Relaxed structures from a DFT study of these cases:
- atomic N on the Si-terminated IrSi(011) surface; axes b < a < c, 1.3 N atoms/nm²
- subsurface interstitial N under the Si-terminated IrSi(011) surface; axes b < a < c, 1.3 N atoms/nm²
- inward diffusion of N at the Si-terminated IrSi(011) surface; axes b < a < c, 1.3 N atoms/nm²
- outward diffusion of N at the Si-terminated IrSi(011) surface; axes b < a < c, 1.3 N atoms/nm²
- the transition state for diffusion of N into the Si-terminated IrSi(011) surface; axes b < a < c, 1.3 N atoms/nm²

They can include metastable forms, forms that only their symmetry keeps from distorting, and reference structures, such as a clean host or a free molecule. Many lattices were held, and may come from another functional. Learned potentials proposed many of the starting structures, and made any amorphous part.

A slab (32 Ir, 1 N and 32 Si atoms), relaxed in rev-vdW-DF2 with the first 20 atoms held:
65
Lattice="9.0045 0 0 -2.1388 8.7468 0 0 0 24.1" pbc="T T F"
Si 1.628 0.965 5.5
Si 7.384 2.563 5.5
Si 5.061 5.339 5.5
Si 1.812 6.936 5.5
Ir 3.87 0.513 6.288
Ir 8.356 0.492 6.288
Ir 2.784 4.865 6.288
Ir 7.303 4.887 6.288
Ir 0.675 2.987 6.55
Ir 5.194 3.008 6.55
Ir -0.377 7.381 6.55
Ir 4.108 7.36 6.55
Si 6.166 0.937 7.338
Si 2.918 2.535 7.338
Si 0.594 5.311 7.338
Si 6.351 6.908 7.338
Si 2.835 0.018 8.418
Si 8.591 1.615 8.418
Si 6.268 4.391 8.418
Si 3.02 5.989 8.418
Ir -0.469 3.932 9.231
Ir 4.006 3.922 9.246
Ir 2.963 8.306 9.233
Ir -1.573 8.289 9.257
Ir 1.91 2.03 9.478
Ir 6.426 2.065 9.45
Ir 0.841 6.437 9.467
Ir 5.323 6.405 9.475
Si 4.182 1.597 10.173
Si 1.807 4.357 10.249
Si -1.437 5.938 10.224
Si 5.221 8.726 10.264
Si 0.731 0.69 11.345
Si 7.419 3.44 11.33
Si 1.861 7.837 11.338
Si 4.176 5.065 11.366
Ir -0.447 7.307 12.041
Ir 0.662 3.012 12.083
Ir 5.13 2.971 12.101
Ir 2.974 1.146 12.202
Ir 4.052 7.395 12.164
Ir 6.466 5.449 12.309
Ir 7.571 1.135 12.369
Ir 1.985 5.507 12.358
Si -0.262 4.978 13.138
Si 6.309 7.755 13.115
Si 5.305 0.733 13.274
Si 2.943 3.421 13.277
N -0.4 7.512 14.149
Si 2.683 0.177 14.292
Si -0.081 2.442 14.323
Si 5.628 3.994 14.299
Si 3.294 6.774 14.362
Ir 5.599 6.366 15.002
Ir -0.01 0.166 15.132
Ir 6.654 1.939 15.146
Ir 1.11 6.276 15.135
Ir 3.461 4.523 15.329
Ir 7.902 4.467 15.26
Ir 2.119 2.116 15.367
Ir 4.623 0.069 15.506
Si -1.16 6.826 15.764
Si 4.482 2.476 15.981
Si 1.122 4.119 16.005
Si 4.746 8.354 15.958

A slab (32 Ir, 1 N and 32 Si atoms), relaxed in rev-vdW-DF2 with the first 20 atoms held:
65
Lattice="9.0045 0 0 -2.1388 8.7468 0 0 0 24.1" pbc="T T F"
Si 1.628 0.965 5.5
Si 7.384 2.563 5.5
Si 5.061 5.339 5.5
Si 1.812 6.936 5.5
Ir 3.87 0.513 6.288
Ir 8.356 0.492 6.288
Ir 2.784 4.865 6.288
Ir 7.303 4.887 6.288
Ir 0.675 2.987 6.55
Ir 5.194 3.008 6.55
Ir -0.377 7.381 6.55
Ir 4.108 7.36 6.55
Si 6.166 0.937 7.338
Si 2.918 2.535 7.338
Si 0.594 5.311 7.338
Si 6.351 6.908 7.338
Si 2.835 0.018 8.418
Si 8.591 1.615 8.418
Si 6.268 4.391 8.418
Si 3.02 5.989 8.418
Ir -0.489 3.931 9.242
Ir -1.583 8.299 9.172
Ir 2.932 8.311 9.173
Ir 4.006 3.937 9.265
Ir 0.83 6.435 9.391
Ir 1.925 2.042 9.479
Ir 6.412 2.034 9.475
Ir 5.331 6.409 9.475
Si 4.12 1.535 10.346
Si -1.41 5.969 10.301
Si 5.19 8.681 10.312
Si 1.845 4.405 10.375
Si 0.698 0.719 11.207
Si 2.277 7.651 11.335
Si 7.568 3.409 11.375
Si 4.422 4.951 11.411
Ir 0.179 6.844 12.071
Ir 5.287 2.827 12.171
Ir 0.816 2.905 12.214
Ir 7.616 1.102 12.389
Ir 4.368 7.226 12.36
Ir 3.188 0.795 12.534
Ir 6.741 5.424 12.479
N -0.836 8.45 12.543
Ir 2.338 5.269 12.611
Si 5.466 0.535 13.343
Si 3.143 3.13 13.291
Si 6.594 7.859 13.349
Si -0.049 4.848 13.351
Si 5.739 3.915 14.347
Si -0.04 2.23 14.412
Si 3.344 6.669 14.501
Si 0.207 8.328 14.872
Ir 5.669 6.259 15.081
Ir 6.708 1.782 15.186
Ir 1.073 6.16 15.177
Ir 2.266 1.892 15.263
Ir 3.504 4.391 15.296
Ir -1.037 4.284 15.399
Ir 0.088 0.017 15.495
Ir 2.461 8.714 15.475
Si 4.539 2.362 15.974
Si 1.226 3.866 15.991
Si -1.154 6.587 15.985
Si 4.686 8.23 16.028

A slab (32 Ir, 1 N and 32 Si atoms), relaxed in rev-vdW-DF2 with the first 20 atoms held:
65
Lattice="9.0045 0 0 -2.1388 8.7468 0 0 0 24.1" pbc="T T F"
Si 1.628 0.965 5.5
Si 7.384 2.563 5.5
Si 5.061 5.339 5.5
Si 1.812 6.936 5.5
Ir 3.87 0.513 6.288
Ir 8.356 0.492 6.288
Ir 2.784 4.865 6.288
Ir 7.303 4.887 6.288
Ir 0.675 2.987 6.55
Ir 5.194 3.008 6.55
Ir -0.377 7.381 6.55
Ir 4.108 7.36 6.55
Si 6.166 0.937 7.338
Si 2.918 2.535 7.338
Si 0.594 5.311 7.338
Si 6.351 6.908 7.338
Si 2.835 0.018 8.418
Si 8.591 1.615 8.418
Si 6.268 4.391 8.418
Si 3.02 5.989 8.418
Ir -0.503 3.935 9.183
Ir 3.996 3.907 9.236
Ir 2.9 8.316 9.206
Ir -1.601 8.237 9.265
Ir 1.821 2.087 9.367
Ir 0.825 6.443 9.421
Ir 6.418 2.043 9.457
Ir 5.294 6.385 9.451
Si 1.831 4.41 10.321
Si -1.423 5.885 10.271
Si 5.125 8.672 10.263
Si 4.153 1.601 10.36
Si 1.596 1.018 11.386
Si 7.706 3.33 11.354
Si 4.44 4.854 11.407
Si 2.205 7.647 11.392
N -1.627 8.446 11.449
Ir 7.858 0.988 12.327
Ir 5.488 2.832 12.292
Ir 0.859 2.982 12.337
Ir -0.02 7.143 12.26
Ir 4.42 7.179 12.287
Ir 6.813 5.318 12.443
Ir 2.271 5.347 12.498
Ir 3.514 0.882 12.64
Si 6.671 7.597 13.143
Si 5.784 0.52 13.333
Si 3.281 3.298 13.306
Si -0.005 4.997 13.402
Si 0.254 8.269 14.429
Si -0.002 2.299 14.473
Si 5.838 3.91 14.451
Si 3.421 6.6 14.453
Ir 2.311 1.88 15.119
Ir 5.743 6.233 15.088
Ir 6.771 1.766 15.217
Ir -1.981 8.735 15.181
Ir 1.175 6.153 15.254
Ir 2.481 8.688 15.324
Ir 3.609 4.36 15.396
Ir -0.963 4.319 15.46
Si -1.045 6.683 15.944
Si 4.75 8.219 15.937
Si 4.57 2.276 15.955
Si 1.316 3.856 16.003
